Relaxed structures from a DFT study of interstitial H near the interface of amorphous HfO2 on amorphous InGa3Zn2O8

They can include metastable forms and reference structures, such as a clean host or a free molecule. Learned potentials proposed many of the starting structures, and made any amorphous part.

A periodic cell (Ga30HHf40In10O160Zn20, charge +1), relaxed in r2SCAN:
261
Lattice="11 0 0 0 11 0 0 0 25.96" pbc="T T T"
O 6.285 8.386 0.004
Ga 0.863 4.838 0.198
O 0.628 1.327 0.376
Ga 1.809 9.356 0.549
O 4.516 5.735 0.73
O 4.275 10.985 0.661
O 0.514 8.068 0.832
O 3.444 8.453 0.908
Zn 4.768 1.883 0.987
O 10.273 5.829 0.95
In 9.735 2.433 1.09
O 7.695 9.956 1.32
Zn 7.282 0.847 1.716
O 1.831 5.51 1.678
O 7.176 5.86 1.709
Zn 7.078 7.967 1.783
In 9.788 9.804 1.82
O 1.046 10.368 1.938
Ga 1.406 1.293 2.123
O 6.218 2.615 2.14
Zn 5.71 4.568 2.074
Ga 4.497 9.77 2.091
O 3.159 2.026 2.178
Ga 0.508 6.776 2.271
O 9.028 7.776 2.333
O 0.593 3.036 2.371
O 9.34 0.852 2.463
O 8.896 3.721 2.548
Ga 8.893 5.608 2.525
In 3.468 6.765 2.454
Zn 2.631 3.84 2.694
O 5.232 8.075 2.853
O 5.77 0.052 2.98
O 1.712 7.853 3.162
O 4.241 4.898 3.371
O 3.347 10.162 3.484
Zn 7.552 2.866 3.62
O 10.587 5.801 3.561
Zn 4.06 1.01 3.699
Ga 1.506 9.661 3.726
Ga 0.162 4.071 3.873
O 10.31 9.634 3.981
O 1.17 0.76 4.059
O 8.173 6.043 4.289
In 10.083 0.79 4.489
In 9.063 7.942 4.487
Ga 6.747 10.641 4.463
O 1.894 4.271 4.562
Ga 5.453 7.87 4.703
O 7.103 8.878 4.694
O 8.019 0.969 4.925
O 3.481 6.903 4.868
O 10.227 2.964 5.011
O 6.616 3.54 5.113
Ga 3.464 5.051 5.148
O 3.685 1.974 5.261
Ga 7.215 5.182 5.55
O 1.628 9.338 5.594
O 5.896 6.429 5.72
O 5.869 0.244 5.97
In 1.907 1.239 6
Ga 2.766 8.037 6.107
Zn 5.061 2.898 6.168
O 4.58 8.697 6.339
O 10.812 0.317 6.548
O 9.739 7.9 6.458
Ga 7.445 1.123 6.745
Zn 0.018 9.315 6.676
Ga 10.423 3.408 6.773
O 4.075 4.533 6.824
Ga 4.746 10.385 7.108
O 1.03 2.647 7.287
O 7.942 5.183 7.274
O 10.536 5.151 7.272
O 3.041 0.032 7.393
Zn 5.66 7.248 7.403
O 9.073 2.321 7.549
O 6.303 2.319 7.584
Ga 9.121 6.607 7.611
O 2.042 7.445 7.695
O 8.296 10.763 7.771
Ga 9.909 0.643 8.169
Zn 0.943 5.893 8.222
O 7.41 7.645 8.231
O 5.77 10.397 8.626
In 7.686 3.603 8.681
Ga 4.224 4.684 8.738
O 0.409 9.802 8.669
Ga 7.449 9.422 8.846
O 4.551 6.672 8.877
Ga 2.207 10.342 8.884
Zn 1.745 2.698 8.975
O 3.751 2.894 9.11
Zn 5.479 1.531 9.181
O 10.21 6.883 9.208
Ga 2.858 7.404 9.428
O 6.008 4.632 9.553
O 2.373 5.478 9.561
O 3.458 9.185 9.585
O 1.942 0.776 9.97
O 9.909 1.01 10.002
Ga 10.719 8.646 9.99
O 7.178 2.052 10.112
O 8.953 9.339 10.122
In 6.352 6.641 10.156
O 8.896 4.143 10.437
O 6.434 8.829 10.481
O 1.348 7.81 10.608
Ga 9.578 5.849 10.685
Ga 4.879 9.909 10.652
O 4.788 0.733 10.766
O 1.208 3.162 10.761
Zn 0.439 0.33 11.035
Ga 8.317 0.911 10.992
In 3.272 2.074 11.11
O 8.171 6.85 11.181
Ga 1.879 4.88 11.357
Zn 7.343 3.462 11.591
O 3.542 4.066 11.702
O 0.009 5.299 11.691
Ga 7.966 8.797 11.676
O 5.134 6.666 11.863
O 0.054 9.553 11.856
In 10.372 3.098 12.037
O 7.643 10.685 12.195
O 4.561 9.38 12.375
O 8.486 2.052 12.49
Ga 4.791 5.046 12.519
Ga 1.132 8.017 12.498
O 0.18 1.196 12.747
O 2.12 6.302 12.836
O 6.258 4.05 12.969
O 3.203 1.181 13.08
Zn 5.736 8.017 13.168
O 1.244 3.631 13.403
O 10.6 7.372 13.419
O 7.627 8.254 13.382
H 4.048 1.495 13.46
Zn 10.403 10.394 13.468
O 9.693 4.181 13.799
Zn 3.671 9.956 13.845
Hf 0.253 5.481 13.882
Hf 7.392 0.761 14.069
O 2.089 8.598 14.074
Hf 1.524 1.868 14.195
O 4.359 5.253 14.377
Zn 8.933 7.432 14.545
O 5.607 1.97 14.65
Hf 3.165 6.887 14.721
O 8.934 10.676 14.702
O 4.862 8.025 14.922
Hf 5.76 3.981 15.043
O 0.549 10.85 15.063
O 8.385 2.119 15.331
O 6.117 10.602 15.266
O 1.665 5.636 15.382
O 2.979 2.406 15.558
O 7.339 5.044 15.573
O 10.077 5.925 15.617
O 3.265 10.587 15.558
O 0.3 2.252 15.743
Hf 9.143 4.061 15.809
Hf 9.893 0.854 16.116
Hf 4.587 0.973 16.186
O 7.944 7.87 16.16
Hf 1.511 9.448 16.194
Hf 6.161 8.853 16.439
O 2.675 7.676 16.599
O 10.966 8.097 16.701
O 5.402 3.898 17.008
O 10.958 4.125 17.092
Hf 0.679 6.199 17.098
Hf 1.805 3.001 17.193
O 5.453 7.18 17.512
O 10.13 10.38 17.485
O 5.965 1.208 17.623
O 8.429 4.274 17.709
Hf 6.849 5.629 17.79
Hf 9.118 8.488 17.758
O 9.486 1.833 17.881
O 3.492 1.875 17.927
O 4.92 9.729 17.895
O 7.481 9.7 17.897
O 2.132 10.088 17.906
O 2.189 4.832 18.028
Hf 3.663 8.088 18.438
O 1.018 1.753 18.548
O 8.216 6.848 18.685
Hf 5.279 2.846 18.818
Hf 10.029 3.65 18.917
O 10.735 5.774 18.913
O 1.641 7.517 18.986
Hf 6.418 10.95 19.244
Hf 10.079 0.419 19.253
Hf 2.678 0.489 19.349
O 6.049 4.783 19.391
O 10.124 8.444 19.547
O 3.829 6.476 19.681
O 6.921 2.098 19.806
Hf 1.77 5.628 19.938
O 4.638 0.928 20
O 3.255 9.429 20.091
O 8.368 10.805 20.119
O 0.771 10.787 20.193
O 0.72 3.897 20.307
O 8.829 4.53 20.264
O 4.19 3.443 20.441
O 9.852 2.081 20.461
Hf 9.451 6.499 20.459
Hf 0.953 8.771 20.531
O 6.141 9.746 20.935
O 2.359 1.617 21.126
Hf 4.736 5.328 21.182
Hf 7.613 3.246 21.308
O 0.401 6.787 21.275
O 8.047 7.686 21.317
Hf 0.549 2.294 21.54
O 2.653 5.584 21.75
Hf 8.106 9.627 21.818
Hf 4.366 9.043 21.872
O 10.271 9.462 21.938
Hf 4.206 2.014 22.016
O 6.634 4.899 21.97
O 5.291 7.179 22.021
O 2.281 8.431 22.147
O 6.223 2.136 22.509
O 9.133 5.711 22.469
O 4.218 10.962 22.519
O 8.705 2.806 22.95
O 4.242 3.976 22.906
Hf 7.233 6.673 22.95
O 0.472 3.482 23.125
Hf 1.629 6.756 23.089
O 0.428 0.933 23.226
O 7.198 8.704 23.491
O 8.672 10.759 23.492
Hf 10.666 10.149 23.75
Hf 9.649 4.384 23.883
O 3.166 1.716 24.016
O 0.328 8.198 23.971
O 4.273 8.921 24.015
Hf 7.1 2.195 24.416
O 3.101 6.356 24.408
O 0.309 5.785 24.517
O 5.794 5.959 24.463
Hf 3.919 10.859 24.558
O 6.065 0.305 24.688
Hf 1.265 2.178 24.666
O 8.476 6.57 24.731
Hf 4.139 4.477 24.794
O 1.913 10.29 24.947
O 8.021 3.929 25.063
Hf 7.494 9.955 25.153
O 5.419 2.996 25.405
Hf 10.187 7.352 25.4
Hf 4.634 7.453 25.358
O 10.669 3.49 25.524
O 2.326 3.817 25.478
O 9.599 9.411 25.506
Zn 7.198 5.485 25.812
O 8.205 1.274 25.887

A periodic cell (Ga30HHf40In10O160Zn20, net moment 1 μB), relaxed in r2SCAN:
261
Lattice="11 0 0 0 11 0 0 0 25.96" pbc="T T T"
Ga 0.861 4.834 0.205
O 0.631 1.325 0.364
Ga 1.816 9.345 0.544
O 4.274 10.984 0.649
O 4.518 5.731 0.714
O 0.562 8.02 0.792
O 10.27 5.819 0.947
O 3.458 8.452 0.899
Zn 4.768 1.882 0.991
In 9.727 2.436 1.088
O 7.686 9.96 1.316
Zn 7.281 0.852 1.721
O 1.835 5.503 1.678
O 7.176 5.865 1.707
Zn 7.081 7.97 1.79
In 9.781 9.816 1.826
O 1.031 10.354 1.918
Ga 1.399 1.29 2.119
O 6.224 2.611 2.131
Zn 5.727 4.564 2.099
Ga 4.5 9.771 2.088
O 3.154 2.024 2.166
Ga 0.508 6.771 2.267
O 9.046 7.783 2.312
O 0.585 3.038 2.359
O 9.333 0.858 2.459
O 8.88 3.718 2.538
Ga 8.892 5.601 2.525
In 3.468 6.766 2.458
Zn 2.64 3.836 2.694
O 5.234 8.076 2.844
O 5.761 0.052 2.976
O 1.706 7.856 3.151
O 4.245 4.903 3.364
O 3.333 10.163 3.463
Zn 7.564 2.839 3.634
O 10.587 5.796 3.555
Zn 4.05 1.005 3.699
Ga 1.494 9.662 3.723
Ga 0.169 4.068 3.873
O 1.17 0.761 4.042
O 10.316 9.639 3.975
O 8.168 6.053 4.275
In 10.083 0.794 4.497
O 1.901 4.271 4.549
In 9.07 7.947 4.484
Ga 6.745 10.649 4.461
Ga 5.456 7.879 4.7
O 7.109 8.883 4.673
O 8.011 0.99 4.913
O 3.475 6.906 4.862
O 10.22 2.971 5.005
O 6.599 3.556 5.09
Ga 3.47 5.054 5.151
O 3.686 1.978 5.253
Ga 7.214 5.187 5.542
O 1.628 9.34 5.59
O 5.894 6.435 5.714
O 5.876 0.24 5.977
In 1.908 1.24 6.002
Ga 2.767 8.039 6.11
Zn 5.062 2.9 6.164
O 4.582 8.7 6.335
O 10.817 0.327 6.547
O 9.739 7.91 6.456
Ga 7.451 1.127 6.749
Zn 0.02 9.322 6.681
Ga 10.424 3.415 6.772
O 4.077 4.535 6.826
Ga 4.748 10.385 7.116
O 1.042 2.672 7.275
O 7.935 5.188 7.267
O 10.535 5.165 7.254
O 3.045 0.035 7.399
Zn 5.666 7.251 7.403
O 6.304 2.326 7.58
O 9.078 2.326 7.553
Ga 9.124 6.61 7.606
O 2.045 7.45 7.701
O 8.302 10.768 7.777
Ga 9.917 0.648 8.181
Zn 0.949 5.89 8.213
O 7.413 7.649 8.239
O 5.769 10.402 8.64
In 7.688 3.609 8.678
Ga 4.226 4.683 8.741
O 0.405 9.811 8.674
O 4.557 6.67 8.879
Ga 7.455 9.427 8.854
Ga 2.207 10.344 8.887
Zn 1.738 2.695 8.974
O 3.751 2.892 9.114
Zn 5.475 1.532 9.179
O 10.212 6.882 9.209
Ga 2.863 7.406 9.434
O 6.01 4.625 9.582
O 2.376 5.479 9.567
O 3.46 9.189 9.596
O 1.943 0.776 9.982
O 9.903 1.024 10.024
Ga 10.721 8.643 9.989
O 7.177 2.05 10.108
O 8.957 9.343 10.137
In 6.355 6.644 10.16
O 8.902 4.137 10.455
O 6.436 8.83 10.494
O 1.35 7.814 10.617
Ga 9.579 5.852 10.683
Ga 4.883 9.915 10.654
O 4.802 0.741 10.786
O 1.201 3.162 10.765
Zn 0.435 0.334 11.044
Ga 8.303 0.905 10.999
In 3.273 2.074 11.107
O 8.174 6.849 11.197
Ga 1.875 4.879 11.353
Zn 7.31 3.459 11.572
O 3.535 4.064 11.718
O 0.012 5.309 11.7
Ga 7.969 8.791 11.685
O 5.129 6.674 11.869
O 0.063 9.562 11.876
In 10.346 3.1 12.013
O 7.643 10.679 12.212
O 4.557 9.388 12.382
O 8.447 2.052 12.505
Ga 4.787 5.053 12.517
Ga 1.132 8.025 12.504
O 0.161 1.212 12.76
O 2.124 6.313 12.849
O 6.256 4.061 12.974
O 3.192 1.17 13.088
Zn 5.73 8.028 13.17
O 1.256 3.647 13.409
O 10.605 7.38 13.437
O 7.621 8.254 13.396
H 4.037 1.493 13.46
Zn 10.395 10.398 13.475
O 9.701 4.176 13.803
Zn 3.648 9.98 13.831
Hf 0.255 5.484 13.88
Hf 7.394 0.768 14.066
O 2.09 8.607 14.089
Hf 1.514 1.888 14.185
O 4.355 5.252 14.384
Zn 8.932 7.434 14.546
O 5.607 1.973 14.648
Hf 3.166 6.888 14.721
O 8.929 10.679 14.713
O 4.867 8.017 14.932
Hf 5.762 3.985 15.037
O 0.544 10.847 15.075
O 8.388 2.123 15.34
O 6.114 10.606 15.276
O 1.665 5.637 15.386
O 2.978 2.404 15.56
O 7.34 5.048 15.576
O 10.078 5.927 15.622
O 3.273 10.582 15.567
O 0.3 2.252 15.745
Hf 9.145 4.063 15.805
Hf 9.894 0.854 16.12
Hf 4.59 0.976 16.181
O 7.941 7.87 16.165
Hf 1.517 9.448 16.189
Hf 6.159 8.853 16.436
O 2.674 7.671 16.606
O 10.967 8.1 16.705
O 5.407 3.892 17.006
O 10.959 4.124 17.093
Hf 0.68 6.201 17.095
Hf 1.806 2.998 17.191
O 5.453 7.176 17.518
O 10.122 10.381 17.493
O 5.962 1.203 17.626
O 8.43 4.272 17.708
Hf 6.85 5.627 17.787
Hf 9.117 8.488 17.758
O 9.485 1.831 17.888
O 3.491 1.876 17.93
O 4.924 9.72 17.907
O 7.48 9.698 17.902
O 2.135 10.085 17.908
O 2.191 4.83 18.028
Hf 3.664 8.084 18.438
O 1.017 1.748 18.546
O 8.217 6.845 18.683
Hf 5.28 2.844 18.817
Hf 10.029 3.647 18.913
O 10.735 5.773 18.911
O 1.64 7.515 18.988
Hf 6.416 10.945 19.247
Hf 10.079 0.418 19.257
Hf 2.677 0.488 19.348
O 6.047 4.782 19.389
O 10.124 8.443 19.548
O 3.828 6.473 19.684
O 6.922 2.095 19.804
Hf 1.77 5.627 19.936
O 4.636 0.924 20.001
O 3.253 9.425 20.094
O 8.368 10.803 20.122
O 0.774 10.785 20.192
O 0.718 3.896 20.303
O 8.826 4.526 20.256
O 4.191 3.44 20.441
O 9.849 2.081 20.467
Hf 9.453 6.495 20.455
Hf 0.955 8.768 20.532
O 6.143 9.746 20.944
O 2.356 1.621 21.123
Hf 4.735 5.324 21.184
Hf 7.617 3.242 21.308
O 0.402 6.785 21.272
O 8.049 7.684 21.31
Hf 0.546 2.298 21.543
O 2.65 5.577 21.749
Hf 8.114 9.623 21.82
Hf 4.365 9.039 21.873
O 10.277 9.465 21.935
Hf 4.204 2.013 22.017
O 6.635 4.894 21.966
O 5.296 7.177 22.017
O 2.281 8.426 22.15
O 6.222 2.131 22.502
O 9.136 5.704 22.451
O 4.21 10.96 22.513
O 4.244 3.976 22.906
Hf 7.24 6.667 22.946
O 8.698 2.814 22.956
O 0.464 3.488 23.122
Hf 1.626 6.748 23.091
O 0.428 0.933 23.222
O 7.225 8.691 23.496
O 8.68 10.755 23.491
Hf 10.674 10.144 23.753
Hf 9.636 4.399 23.898
O 3.161 1.712 24.009
O 0.312 8.187 23.956
O 4.283 8.919 24.01
Hf 7.096 2.187 24.413
O 3.109 6.36 24.397
O 0.311 5.781 24.517
O 5.803 5.955 24.454
Hf 3.913 10.855 24.555
O 6.062 0.296 24.67
Hf 1.261 2.184 24.661
O 8.495 6.513 24.716
Hf 4.141 4.478 24.8
O 1.908 10.273 24.932
O 8.019 3.909 25.083
Hf 7.498 9.961 25.157
O 5.414 2.986 25.393
Hf 10.187 7.349 25.404
Hf 4.644 7.45 25.358
O 10.667 3.487 25.52
O 2.325 3.82 25.469
O 9.606 9.403 25.509
Zn 7.19 5.473 25.816
O 8.203 1.251 25.87
O 6.303 8.375 25.952

A periodic cell (Ga30HHf40In10O160Zn20, net moment 1 μB), relaxed in r2SCAN:
261
Lattice="11 0 0 0 11 0 0 0 25.96" pbc="T T T"
Ga 0.871 4.847 0.199
O 0.641 1.332 0.364
Ga 1.822 9.354 0.544
O 4.278 10.985 0.645
O 4.523 5.74 0.708
O 0.567 8.027 0.793
O 10.277 5.827 0.94
O 3.461 8.457 0.896
Zn 4.773 1.882 0.995
In 9.741 2.438 1.094
O 7.696 9.963 1.313
Zn 7.29 0.852 1.726
O 1.839 5.502 1.679
O 7.177 5.865 1.708
Zn 7.082 7.972 1.792
In 9.786 9.813 1.833
O 1.033 10.356 1.919
Ga 1.403 1.286 2.127
O 6.232 2.606 2.127
Zn 5.734 4.56 2.106
Ga 4.501 9.77 2.088
O 3.157 2.02 2.168
Ga 0.511 6.77 2.268
O 9.044 7.779 2.315
O 0.588 3.031 2.37
O 9.338 0.858 2.463
O 8.883 3.716 2.54
Ga 8.894 5.598 2.528
In 3.472 6.76 2.461
Zn 2.64 3.831 2.701
O 5.232 8.07 2.847
O 5.763 0.046 2.975
O 1.71 7.854 3.149
O 4.248 4.893 3.364
O 3.334 10.159 3.463
Zn 7.57 2.828 3.637
O 10.589 5.79 3.552
Zn 4.05 0.999 3.703
Ga 1.496 9.658 3.73
Ga 0.171 4.062 3.885
O 1.171 0.748 4.05
O 10.316 9.63 3.978
O 8.169 6.042 4.278
In 10.081 0.785 4.505
In 9.065 7.938 4.488
Ga 6.739 10.633 4.463
O 1.905 4.265 4.556
Ga 5.451 7.865 4.707
O 7.103 8.868 4.673
O 8.005 0.972 4.92
O 3.47 6.887 4.861
O 10.227 2.958 5.015
O 6.592 3.544 5.083
Ga 3.478 5.037 5.162
O 3.681 1.969 5.256
Ga 7.21 5.171 5.539
O 1.626 9.317 5.595
O 5.884 6.412 5.712
O 5.866 0.209 5.981
In 1.908 1.228 6.013
Ga 2.758 8.011 6.116
Zn 5.062 2.885 6.166
O 4.574 8.67 6.347
O 10.812 0.31 6.547
O 9.729 7.889 6.459
Zn 0.012 9.303 6.676
Ga 7.439 1.093 6.759
Ga 10.43 3.383 6.788
O 4.073 4.51 6.846
Ga 4.74 10.355 7.126
O 1.049 2.65 7.301
O 10.522 5.138 7.259
O 7.919 5.169 7.27
O 3.038 0.015 7.405
Zn 5.649 7.206 7.413
O 6.291 2.299 7.578
O 9.074 2.297 7.555
Ga 9.113 6.588 7.608
O 2.038 7.405 7.701
O 8.294 10.734 7.779
Ga 9.91 0.616 8.184
Zn 0.941 5.845 8.224
O 7.396 7.618 8.244
O 5.761 10.375 8.65
In 7.68 3.581 8.665
O 0.39 9.789 8.663
Ga 4.207 4.635 8.773
O 4.548 6.622 8.897
Ga 7.442 9.394 8.859
Ga 2.194 10.31 8.888
Zn 1.754 2.628 9.008
Zn 5.436 1.516 9.191
O 3.754 2.843 9.164
O 10.194 6.86 9.208
Ga 2.848 7.365 9.437
O 6.008 4.579 9.623
O 2.362 5.436 9.58
O 3.453 9.149 9.574
O 1.945 0.735 9.991
O 9.892 0.991 10.023
Ga 10.71 8.629 9.984
O 7.166 2.01 10.076
O 8.944 9.301 10.138
In 6.336 6.61 10.18
O 8.869 4.119 10.461
O 6.422 8.791 10.505
O 1.332 7.795 10.604
Ga 9.562 5.833 10.678
Ga 4.867 9.872 10.653
O 4.824 0.697 10.821
O 1.147 3.113 10.771
Ga 8.29 0.883 10.986
Zn 0.437 0.359 11.075
In 3.267 1.987 11.207
O 8.158 6.816 11.217
Ga 1.845 4.806 11.365
Zn 7.219 3.433 11.524
O 3.513 4.017 11.726
O 10.995 5.296 11.69
Ga 7.961 8.742 11.691
O 5.134 6.63 11.903
O 0.07 9.558 11.872
In 10.271 3.103 12.004
O 7.659 10.634 12.193
O 4.48 9.34 12.372
O 8.349 2.039 12.496
Ga 4.739 5.02 12.542
Ga 1.112 8.001 12.488
O 0.004 1.219 12.77
O 2.116 6.299 12.841
O 6.181 3.959 12.984
O 2.977 1.077 13.075
Zn 5.679 8.047 13.179
O 1.247 3.659 13.382
O 10.571 7.361 13.418
O 7.586 8.242 13.412
Zn 10.395 10.379 13.47
Zn 3.419 10.208 13.598
O 9.664 4.19 13.789
Hf 0.251 5.476 13.866
Hf 7.399 0.705 14.016
H 4.68 1.883 13.96
Hf 1.459 1.871 14.138
O 2.049 8.609 14.062
O 4.36 5.247 14.419
Zn 8.896 7.376 14.543
O 5.389 1.948 14.638
Hf 3.155 6.922 14.705
O 8.91 10.657 14.691
O 4.903 7.936 14.968
Hf 5.807 4.042 15.053
O 0.513 10.897 15.1
O 8.248 2.111 15.322
O 6.104 10.634 15.262
O 1.667 5.647 15.375
O 3.248 10.45 15.504
O 2.841 2.239 15.632
O 7.376 5.08 15.552
O 10.09 5.9 15.625
O 0.09 2.347 15.653
Hf 9.209 4.01 15.807
Hf 9.821 0.874 16.104
O 7.94 7.866 16.178
Hf 1.504 9.468 16.167
Hf 4.483 0.774 16.322
Hf 6.153 8.864 16.389
O 2.647 7.673 16.602
O 10.942 8.11 16.706
O 5.419 3.956 17.004
O 10.976 4.138 17.124
Hf 0.685 6.224 17.079
Hf 1.766 2.993 17.201
O 10.079 10.407 17.49
O 5.973 1.252 17.62
O 5.463 7.278 17.592
O 8.439 4.312 17.687
O 4.823 9.882 17.704
Hf 6.87 5.674 17.778
Hf 9.101 8.515 17.766
O 9.456 1.87 17.875
O 7.43 9.702 17.92
O 2.119 10.125 17.891
O 3.484 1.891 17.98
O 2.206 4.827 18.027
Hf 3.649 8.132 18.417
O 0.979 1.728 18.529
O 8.226 6.869 18.698
Hf 5.289 2.885 18.798
Hf 10.017 3.679 18.924
O 10.745 5.8 18.913
O 1.645 7.55 18.987
Hf 10.117 0.46 19.235
Hf 6.467 0.026 19.259
Hf 2.695 0.491 19.377
O 6.052 4.829 19.373
O 10.121 8.465 19.552
O 3.82 6.508 19.672
O 6.939 2.137 19.799
Hf 1.779 5.648 19.917
O 4.665 0.944 20.01
O 3.312 9.463 20.06
O 8.401 10.845 20.121
O 0.789 10.8 20.204
O 0.726 3.91 20.291
O 8.815 4.556 20.252
O 4.219 3.462 20.44
O 9.856 2.111 20.463
Hf 9.46 6.515 20.459
Hf 0.935 8.781 20.537
O 6.169 9.779 20.926
O 2.367 1.651 21.115
Hf 4.74 5.355 21.166
Hf 7.624 3.268 21.323
O 0.406 6.802 21.275
O 8.061 7.704 21.315
Hf 0.552 2.324 21.545
O 2.657 5.589 21.735
Hf 8.13 9.645 21.815
Hf 4.392 9.06 21.864
O 10.29 9.473 21.94
Hf 4.22 2.038 22.016
O 6.637 4.916 21.961
O 5.311 7.2 22.007
O 2.305 8.44 22.117
O 6.236 2.147 22.503
O 9.139 5.713 22.451
O 4.22 10.977 22.508
O 4.253 3.994 22.902
Hf 7.247 6.685 22.947
O 8.71 2.83 22.961
O 0.471 3.506 23.123
Hf 1.645 6.766 23.082
O 0.439 0.948 23.218
O 7.232 8.712 23.489
O 8.694 10.77 23.489
Hf 10.689 10.159 23.758
Hf 9.642 4.415 23.907
O 3.169 1.724 24.006
O 0.337 8.203 23.955
O 4.293 8.931 24.002
Hf 7.106 2.198 24.422
O 5.812 5.971 24.45
O 3.121 6.373 24.388
O 0.324 5.794 24.509
Hf 3.921 10.866 24.552
O 6.07 0.306 24.669
Hf 1.27 2.195 24.663
O 8.506 6.527 24.715
Hf 4.152 4.489 24.799
O 1.914 10.284 24.93
O 8.025 3.923 25.087
Hf 7.508 9.973 25.155
O 5.42 2.994 25.393
Hf 10.202 7.361 25.398
Hf 4.65 7.463 25.358
O 10.676 3.496 25.522
O 2.334 3.833 25.463
O 9.616 9.411 25.503
Zn 7.195 5.489 25.816
O 8.213 1.257 25.87
O 6.312 8.383 25.948
